Relaxed structures from a DFT study of a free-standing (001) film of 3 cation layers cut from polar orthorhombic (Pca21) ZrO2; polar axis c, with 1 × (F⁻ added on the positive face and O replaced by F on the negative face) per 27 Å² cell

They can include metastable forms, forms that only their symmetry keeps from distorting, and reference structures, such as a clean host or a free molecule. Many lattices were held, and may come from another functional. Learned potentials proposed many of the starting structures, and made any amorphous part.

A film (2 F, 11 O and 6 Zr atoms), relaxed in r2SCAN+rVV10:
19
Lattice="5.0622 0 0 0 5.2732 0 0 0 21.5" pbc="T T F"
F 2.237 1.141 7.003
O 0.298 3.311 7.719
O 4.423 0.515 8.294
Zr 3.725 2.356 8.299
Zr 1.179 5.077 8.332
O 2.673 3.879 9.249
O 2.171 1.282 9.516
O 4.51 2.123 10.279
O 0.479 4.633 10.305
Zr 3.744 0.203 10.692
Zr 1.314 2.763 10.781
O 2.765 3.981 11.837
O 2.346 1.347 12.001
O 4.734 0.657 12.714
O 0.39 3.3 12.725
Zr 3.625 2.517 13.227
Zr 1.527 5.021 13.228
O 2.678 3.798 14.357
F 2.401 1.17 14.497

A film (2 F, 11 O and 6 Zr atoms), relaxed in r2SCAN+rVV10:
19
Lattice="5.0622 0 0 0 5.2732 0 0 0 21.5" pbc="T T F"
O 2.09 1.112 7.023
F 5.043 3.313 7.458
Zr 3.422 2.111 8.101
Zr 1.187 5.122 8.311
O 4.37 0.397 8.404
O 2.378 3.615 8.996
O 2.2 1.157 9.571
O 4.549 2.201 10.205
O 0.546 4.666 10.384
Zr 3.893 0.323 10.765
Zr 1.313 2.786 10.773
O 2.82 4.053 11.78
O 2.405 1.446 12.011
O 4.795 0.777 12.679
O 0.433 3.391 12.758
Zr 3.658 2.635 13.225
Zr 1.587 5.109 13.18
O 2.741 3.938 14.338
F 2.434 1.281 14.477
